Relaxed point defects in HfMgScN3 (P3112)

Each is one defect in a periodic cell, named by the atoms that it adds and removes. Nearby atoms may have rearranged, and its site needn't be the most stable one. Unless it was free, the lattice is the bulk crystal's, which may come from another functional.

One N vacancy (Hf12Mg12N35Sc12), relaxed in r2SCAN:
71
Lattice="-5.4845 0 7.7596 -10.9689 0 0 16.4534 -9.4994 0" pbc="T T T"
Sc 12.801 -8.449 0.002
Mg 10.089 -6.917 0.045
Sc 4.556 -3.686 0.003
Sc -0.873 -3.641 0.044
Mg -3.652 -2.13 -0.001
Mg 1.833 -2.105 0.002
Hf -6.412 -0.543 0.002
Hf 7.214 -5.298 0.052
N 5.484 -8.539 1.296
N 10.97 -8.539 1.295
N 2.743 -6.826 1.299
N 8.23 -6.816 1.27
N -0.004 -5.242 1.288
N 5.492 -5.245 1.285
N -2.742 -3.805 1.272
N 2.743 -3.789 1.301
N -5.488 -2.076 1.299
N -0.002 -2.08 1.293
N -8.228 -0.497 1.295
N -2.741 -0.496 1.296
Sc 3.658 -8.447 2.577
Sc 9.139 -8.448 2.59
Mg 0.909 -6.872 2.584
Mg 6.4 -6.869 2.596
Hf -1.812 -5.286 2.578
Hf 3.655 -5.29 2.605
Sc -4.575 -3.681 2.597
Sc 0.904 -3.696 2.587
Mg -7.307 -2.104 2.577
Mg -1.825 -2.102 2.594
Hf -10.037 -0.521 2.584
Hf -4.552 -0.546 2.585
N 1.799 -8.457 3.885
N 7.283 -8.461 3.875
N -0.942 -6.879 3.877
N 4.538 -6.871 3.891
N -3.576 -5.232 3.875
N 1.923 -5.222 3.901
N -6.434 -3.721 3.902
N -0.947 -3.711 3.877
N -9.165 -2.133 3.892
N -3.683 -2.129 3.877
N -11.799 -0.481 3.879
N -6.317 -0.48 3.881
Sc 2.716 -6.928 5.132
Mg -5.42 -5.279 5.131
Hf -8.257 -3.597 5.13
Hf -0.012 -8.432 5.17
Hf 5.484 -8.422 5.179
Sc -2.734 -6.862 5.17
Mg 0.016 -5.273 5.176
Hf -2.732 -3.677 5.17
Sc -5.482 -2.12 5.184
Sc -0.016 -2.105 5.176
Mg -8.23 -0.508 5.178
Mg -2.745 -0.535 5.173
N 3.687 -8.45 6.464
N 9.172 -8.462 6.468
N 0.957 -6.871 6.464
N 6.426 -6.876 6.468
N -1.911 -5.229 6.468
N -4.549 -3.719 6.471
N 0.958 -3.719 6.467
N -7.283 -2.143 6.47
N -1.805 -2.125 6.467
N -10.139 -0.48 6.467
N -4.654 -0.481 6.467
Sc 1.839 -8.439 7.75
Mg -0.934 -6.866 7.757
Hf -3.673 -5.29 7.758
Hf -6.415 -0.524 7.757
